Relaxed structures from a DFT study of CH3O adsorbed on Co/Si-terminated CoSi(100)

They can include metastable forms and reference structures, such as a clean host or a free molecule. Learned potentials proposed many of the starting structures, and made any amorphous part.

A slab (CCo48H3OSi48), relaxed in rev-vdW-DF2 with the first 48 atoms held:
101
Lattice="12.4992 0 0 -3.1248 9.3744 0 0 0 25" pbc="T T F"
Co 0 2.219 6
Co 6.25 2.219 6
Co 3.125 5.344 6
Co 9.374 5.344 6
Co 0 8.469 6
Co 6.25 8.469 6
Si 0.983 0 6.055
Si 7.232 0 6.055
Si 4.107 3.125 6.055
Si 10.357 3.125 6.055
Si 0.983 6.25 6.055
Si 7.232 6.25 6.055
Si 4.687 0.58 6.874
Si 10.937 0.58 6.874
Co 2.468 1.562 6.929
Co 8.718 1.562 6.929
Si 1.562 3.704 6.874
Si 7.812 3.704 6.874
Co -0.657 4.687 6.929
Co 5.593 4.687 6.929
Si -1.562 6.829 6.874
Si 4.687 6.829 6.874
Co 2.468 7.812 6.929
Co 8.718 7.812 6.929
Co 4.687 2.468 8.21
Co 10.937 2.468 8.21
Co 1.562 5.593 8.21
Co 7.812 5.593 8.21
Co -1.562 8.718 8.21
Co 4.687 8.718 8.21
Si 0.58 1.562 8.264
Si 6.829 1.562 8.264
Si 3.704 4.687 8.264
Si 9.954 4.687 8.264
Si 0.58 7.812 8.264
Si 6.829 7.812 8.264
Co 5.344 0 9.139
Co 11.594 0 9.139
Si 3.125 0.983 9.084
Si 9.374 0.983 9.084
Co 2.219 3.125 9.139
Co 8.469 3.125 9.139
Si 0 4.107 9.084
Si 6.25 4.107 9.084
Co -0.906 6.25 9.139
Co 5.344 6.25 9.139
Si 3.125 7.232 9.084
Si 9.374 7.232 9.084
Co 0.01 2.209 10.426
Co 6.261 2.221 10.428
Co 3.138 5.339 10.426
Co 9.395 5.349 10.43
Co 0.015 8.465 10.419
Co 6.257 8.467 10.423
Si 7.229 0.007 10.489
Si 4.108 3.125 10.496
Si 10.358 3.119 10.488
Si 0.986 6.246 10.492
Si 7.242 6.248 10.489
Si -2.146 9.365 10.494
Si 4.692 0.571 11.301
Si 10.941 0.57 11.32
Co 2.481 1.53 11.311
Co 8.729 1.549 11.31
Si 1.571 3.688 11.301
Si 7.818 3.705 11.309
Co -0.635 4.651 11.306
Co 5.612 4.667 11.312
Si -1.535 6.816 11.291
Si 4.685 6.819 11.299
Co 2.483 7.785 11.309
Co 8.742 7.789 11.364
Co 4.731 2.489 12.615
Co 10.974 2.494 12.61
Co 1.616 5.605 12.607
Co 7.871 5.626 12.612
Co -1.528 8.72 12.602
Co 4.719 8.754 12.602
Si 6.816 7.81 12.725
Si 0.59 1.525 12.825
Si 6.858 1.558 12.849
Si 0.61 7.797 12.845
Si 3.74 4.668 12.851
Si 9.99 4.672 12.85
Co 2.208 3.058 13.403
Co 8.454 3.093 13.425
Co -0.879 6.186 13.387
Co 5.339 6.213 13.408
Co 2.214 9.324 13.401
Si 3.217 0.93 13.463
Si 9.436 0.977 13.491
Si 0.101 4.055 13.462
Si 6.344 4.094 13.478
Si 9.525 7.129 13.538
Si 3.224 7.198 13.473
Co 8.392 9.371 13.498
O 8.894 7.94 14.942
H 7.092 7.017 15.503
C 8.02 7.416 15.954
H 8.535 6.608 16.495
H 7.777 8.238 16.639

A slab (CCo48H3OSi48), relaxed in rev-vdW-DF2 with the first 48 atoms held:
101
Lattice="12.4992 0 0 -3.1248 9.3744 0 0 0 25" pbc="T T F"
Co 0 2.219 6
Co 6.25 2.219 6
Co 3.125 5.344 6
Co 9.374 5.344 6
Co 0 8.469 6
Co 6.25 8.469 6
Si 0.983 0 6.055
Si 7.232 0 6.055
Si 4.107 3.125 6.055
Si 10.357 3.125 6.055
Si 0.983 6.25 6.055
Si 7.232 6.25 6.055
Si 4.687 0.58 6.874
Si 10.937 0.58 6.874
Co 2.468 1.562 6.929
Co 8.718 1.562 6.929
Si 1.562 3.704 6.874
Si 7.812 3.704 6.874
Co -0.657 4.687 6.929
Co 5.593 4.687 6.929
Si -1.562 6.829 6.874
Si 4.687 6.829 6.874
Co 2.468 7.812 6.929
Co 8.718 7.812 6.929
Co 4.687 2.468 8.21
Co 10.937 2.468 8.21
Co 1.562 5.593 8.21
Co 7.812 5.593 8.21
Co -1.562 8.718 8.21
Co 4.687 8.718 8.21
Si 0.58 1.562 8.264
Si 6.829 1.562 8.264
Si 3.704 4.687 8.264
Si 9.954 4.687 8.264
Si 0.58 7.812 8.264
Si 6.829 7.812 8.264
Co 5.344 0 9.139
Co 11.594 0 9.139
Si 3.125 0.983 9.084
Si 9.374 0.983 9.084
Co 2.219 3.125 9.139
Co 8.469 3.125 9.139
Si 0 4.107 9.084
Si 6.25 4.107 9.084
Co -0.906 6.25 9.139
Co 5.344 6.25 9.139
Si 3.125 7.232 9.084
Si 9.374 7.232 9.084
Co 0.012 2.222 10.428
Co 6.26 2.21 10.425
Co 3.143 5.349 10.43
Co 9.387 5.339 10.426
Co 0.008 8.466 10.425
Co 6.266 8.467 10.417
Si 0.98 0.006 10.489
Si 4.109 3.119 10.489
Si 10.357 3.125 10.495
Si 0.991 6.25 10.492
Si 7.235 6.247 10.491
Si 4.104 9.367 10.494
Si 4.692 0.57 11.315
Si 10.943 0.571 11.302
Co 2.48 1.549 11.309
Co 8.731 1.531 11.313
Si 1.57 3.706 11.308
Si 7.82 3.688 11.301
Co -0.637 4.666 11.312
Co 5.613 4.65 11.305
Si -1.564 6.82 11.3
Si 4.715 6.816 11.289
Co 8.732 7.786 11.308
Co 2.491 7.788 11.368
Co 4.727 2.494 12.61
Co 10.981 2.49 12.613
Co 1.618 5.627 12.616
Co 7.862 5.607 12.606
Co 4.73 8.721 12.596
Co -1.529 8.752 12.605
Si 0.567 7.805 12.749
Si 6.843 1.527 12.833
Si 0.61 1.557 12.847
Si 9.985 4.668 12.843
Si 6.862 7.799 12.847
Si 3.742 4.671 12.854
Co 2.206 3.091 13.421
Co 8.458 3.061 13.406
Co -0.917 6.206 13.408
Co 5.37 6.19 13.385
Co 8.465 9.326 13.403
Si 9.468 0.932 13.465
Si 3.189 0.973 13.485
Si 0.096 4.088 13.473
Si 6.35 4.058 13.463
Si 3.278 7.128 13.529
Si 9.47 7.199 13.47
Co 2.147 9.373 13.479
O 2.57 7.88 14.93
H 4.298 8.698 15.81
C 3.344 8.225 16.097
H 3.542 7.313 16.679
H 2.746 8.926 16.692

A slab (CCo48H3OSi48), relaxed in rev-vdW-DF2 with the first 48 atoms held:
101
Lattice="12.4992 0 0 -3.1248 9.3744 0 0 0 25" pbc="T T F"
Co 0 2.219 6
Co 6.25 2.219 6
Co 3.125 5.344 6
Co 9.374 5.344 6
Co 0 8.469 6
Co 6.25 8.469 6
Si 0.983 0 6.055
Si 7.232 0 6.055
Si 4.107 3.125 6.055
Si 10.357 3.125 6.055
Si 0.983 6.25 6.055
Si 7.232 6.25 6.055
Si 4.687 0.58 6.874
Si 10.937 0.58 6.874
Co 2.468 1.562 6.929
Co 8.718 1.562 6.929
Si 1.562 3.704 6.874
Si 7.812 3.704 6.874
Co -0.657 4.687 6.929
Co 5.593 4.687 6.929
Si -1.562 6.829 6.874
Si 4.687 6.829 6.874
Co 2.468 7.812 6.929
Co 8.718 7.812 6.929
Co 4.687 2.468 8.21
Co 10.937 2.468 8.21
Co 1.562 5.593 8.21
Co 7.812 5.593 8.21
Co -1.562 8.718 8.21
Co 4.687 8.718 8.21
Si 0.58 1.562 8.264
Si 6.829 1.562 8.264
Si 3.704 4.687 8.264
Si 9.954 4.687 8.264
Si 0.58 7.812 8.264
Si 6.829 7.812 8.264
Co 5.344 0 9.139
Co 11.594 0 9.139
Si 3.125 0.983 9.084
Si 9.374 0.983 9.084
Co 2.219 3.125 9.139
Co 8.469 3.125 9.139
Si 0 4.107 9.084
Si 6.25 4.107 9.084
Co -0.906 6.25 9.139
Co 5.344 6.25 9.139
Si 3.125 7.232 9.084
Si 9.374 7.232 9.084
Co 0.017 2.217 10.417
Co 6.258 2.216 10.425
Co 3.136 5.347 10.428
Co 9.385 5.335 10.425
Co 0.012 8.463 10.426
Co 6.268 8.474 10.43
Si 7.24 0 10.492
Si 4.105 3.131 10.49
Si 10.353 3.118 10.494
Si 0.983 6.249 10.495
Si 7.234 6.244 10.489
Si -2.139 9.371 10.492
Si 4.686 0.57 11.3
Si 10.964 0.566 11.289
Co 2.483 1.537 11.308
Si 1.568 3.696 11.302
Si 7.817 3.695 11.315
Co -0.644 4.656 11.313
Co 5.605 4.673 11.309
Si -1.555 6.813 11.301
Si 4.694 6.831 11.308
Co 2.488 7.791 11.312
Co 8.738 7.775 11.305
Co 8.741 1.538 11.368
Co 4.721 2.502 12.605
Co 10.98 2.471 12.596
Co 1.607 5.615 12.613
Co 7.852 5.619 12.61
Co -1.512 8.732 12.606
Co 4.743 8.752 12.616
Si 6.817 1.555 12.749
Si 0.613 1.55 12.847
Si 3.735 4.682 12.847
Si 9.967 4.652 12.833
Si 0.611 7.792 12.844
Si 6.867 7.796 12.854
Co 2.216 3.076 13.403
Co -0.916 6.185 13.406
Co 5.331 6.216 13.421
Co 2.208 9.331 13.408
Co 8.495 9.315 13.385
Si 3.22 0.949 13.47
Si 9.528 0.878 13.528
Co 8.396 3.123 13.48
Si 0.094 4.057 13.465
Si 6.314 4.098 13.485
Si 3.22 7.213 13.473
Si 9.475 7.183 13.464
O 8.822 1.631 14.929
H 10.541 2.47 15.806
C 9.598 1.977 16.095
H 9.817 1.062 16.665
H 8.991 2.66 16.703

A slab (CCo48H3OSi48), relaxed in rev-vdW-DF2 with the first 48 atoms held:
101
Lattice="12.4992 0 0 -3.1248 9.3744 0 0 0 25" pbc="T T F"
Co 0 2.219 6
Co 6.25 2.219 6
Co 3.125 5.344 6
Co 9.374 5.344 6
Co 0 8.469 6
Co 6.25 8.469 6
Si 0.983 0 6.055
Si 7.232 0 6.055
Si 4.107 3.125 6.055
Si 10.357 3.125 6.055
Si 0.983 6.25 6.055
Si 7.232 6.25 6.055
Si 4.687 0.58 6.874
Si 10.937 0.58 6.874
Co 2.468 1.562 6.929
Co 8.718 1.562 6.929
Si 1.562 3.704 6.874
Si 7.812 3.704 6.874
Co -0.657 4.687 6.929
Co 5.593 4.687 6.929
Si -1.562 6.829 6.874
Si 4.687 6.829 6.874
Co 2.468 7.812 6.929
Co 8.718 7.812 6.929
Co 4.687 2.468 8.21
Co 10.937 2.468 8.21
Co 1.562 5.593 8.21
Co 7.812 5.593 8.21
Co -1.562 8.718 8.21
Co 4.687 8.718 8.21
Si 0.58 1.562 8.264
Si 6.829 1.562 8.264
Si 3.704 4.687 8.264
Si 9.954 4.687 8.264
Si 0.58 7.812 8.264
Si 6.829 7.812 8.264
Co 5.344 0 9.139
Co 11.594 0 9.139
Si 3.125 0.983 9.084
Si 9.374 0.983 9.084
Co 2.219 3.125 9.139
Co 8.469 3.125 9.139
Si 0 4.107 9.084
Si 6.25 4.107 9.084
Co -0.906 6.25 9.139
Co 5.344 6.25 9.139
Si 3.125 7.232 9.084
Si 9.374 7.232 9.084
Co 0.012 2.214 10.427
Co 6.26 2.218 10.426
Co 3.141 5.343 10.425
Co 9.39 5.351 10.429
Co 0.011 8.465 10.423
Co 6.262 8.467 10.427
Si 7.232 0 10.491
Si 4.107 3.122 10.494
Si 10.358 3.125 10.487
Si 0.986 6.247 10.491
Si 7.237 6.255 10.495
Si -2.147 9.362 10.505
Si 4.692 0.568 11.301
Si 10.944 0.581 11.3
Co 2.483 1.526 11.312
Co 8.727 1.548 11.3
Si 1.578 3.688 11.298
Si 7.816 3.701 11.301
Co -0.632 4.652 11.306
Co 5.607 4.664 11.309
Si -1.547 6.814 11.3
Si 4.696 6.823 11.304
Co 2.485 7.785 11.31
Co 8.738 7.779 11.36
Co 4.73 2.483 12.612
Co 10.979 2.522 12.608
Co 1.63 5.607 12.602
Co 7.86 5.607 12.6
Co -1.533 8.704 12.623
Co 4.73 8.749 12.611
Si 0.609 1.535 12.848
Si 6.856 1.552 12.843
Si 3.746 4.665 12.847
Si 9.976 4.696 12.841
Si 0.611 7.795 12.843
Si 6.85 7.795 12.812
Si 9.455 0.971 13.44
Co 2.224 3.064 13.4
Co 8.457 3.084 13.412
Co -0.853 6.169 13.373
Co 5.341 6.204 13.413
Co 2.214 9.323 13.404
Co 8.428 9.366 13.387
Si 3.211 0.926 13.467
Si 0.121 4.051 13.454
Si 6.342 4.078 13.469
Si 3.227 7.199 13.471
Si 9.519 7.14 13.614
O 9.221 7.056 15.276
H 8.241 8.934 15.358
C 8.965 8.287 15.938
H -2.61 8.864 16.104
H 8.474 8.078 16.9

A slab (CCo48H3OSi48), relaxed in rev-vdW-DF2 with the first 48 atoms held:
101
Lattice="12.4992 0 0 -3.1248 9.3744 0 0 0 25" pbc="T T F"
Co 0 2.219 6
Co 6.25 2.219 6
Co 3.125 5.344 6
Co 9.374 5.344 6
Co 0 8.469 6
Co 6.25 8.469 6
Si 0.983 0 6.055
Si 7.232 0 6.055
Si 4.107 3.125 6.055
Si 10.357 3.125 6.055
Si 0.983 6.25 6.055
Si 7.232 6.25 6.055
Si 4.687 0.58 6.874
Si 10.937 0.58 6.874
Co 2.468 1.562 6.929
Co 8.718 1.562 6.929
Si 1.562 3.704 6.874
Si 7.812 3.704 6.874
Co -0.657 4.687 6.929
Co 5.593 4.687 6.929
Si -1.562 6.829 6.874
Si 4.687 6.829 6.874
Co 2.468 7.812 6.929
Co 8.718 7.812 6.929
Co 4.687 2.468 8.21
Co 10.937 2.468 8.21
Co 1.562 5.593 8.21
Co 7.812 5.593 8.21
Co -1.562 8.718 8.21
Co 4.687 8.718 8.21
Si 0.58 1.562 8.264
Si 6.829 1.562 8.264
Si 3.704 4.687 8.264
Si 9.954 4.687 8.264
Si 0.58 7.812 8.264
Si 6.829 7.812 8.264
Co 5.344 0 9.139
Co 11.594 0 9.139
Si 3.125 0.983 9.084
Si 9.374 0.983 9.084
Co 2.219 3.125 9.139
Co 8.469 3.125 9.139
Si 0 4.107 9.084
Si 6.25 4.107 9.084
Co -0.906 6.25 9.139
Co 5.344 6.25 9.139
Si 3.125 7.232 9.084
Si 9.374 7.232 9.084
Co 0.01 2.21 10.425
Co 6.261 2.222 10.428
Co 3.137 5.339 10.426
Co 9.393 5.349 10.43
Co 0.017 8.467 10.417
Co 6.258 8.466 10.425
Si 7.23 0.006 10.49
Si 4.108 3.125 10.495
Si 10.358 3.119 10.489
Si 0.986 6.246 10.492
Si 7.24 6.25 10.492
Si -2.146 9.367 10.494
Si 4.693 0.571 11.302
Si 10.942 0.57 11.315
Co 2.481 1.531 11.313
Co 8.729 1.548 11.309
Si 1.57 3.688 11.301
Si 7.819 3.706 11.308
Co -0.636 4.65 11.305
Co 5.612 4.666 11.312
Si -1.535 6.816 11.289
Si 4.686 6.82 11.3
Co 2.483 7.786 11.308
Co 8.741 7.788 11.368
Co 4.731 2.49 12.613
Co 10.976 2.494 12.61
Co 1.613 5.607 12.606
Co 7.868 5.627 12.616
Co -1.519 8.721 12.597
Co 4.721 8.752 12.605
Si 6.817 7.805 12.749
Si 0.593 1.526 12.833
Si 6.859 1.557 12.847
Si 3.736 4.667 12.844
Si 0.613 7.799 12.847
Si 9.992 4.671 12.854
Co 2.209 3.061 13.406
Co 8.456 3.091 13.421
Co -0.879 6.19 13.385
Co 5.332 6.206 13.408
Co 2.216 9.326 13.403
Si 3.219 0.932 13.465
Si 9.439 0.973 13.485
Si 0.101 4.058 13.463
Si 6.345 4.088 13.473
Si 9.528 7.127 13.527
Si 3.22 7.199 13.47
Co 8.396 9.372 13.48
O 8.82 7.877 14.929
H -1.968 8.724 15.815
C 9.595 8.217 16.098
H 9.824 7.297 16.657
H 8.981 8.885 16.715
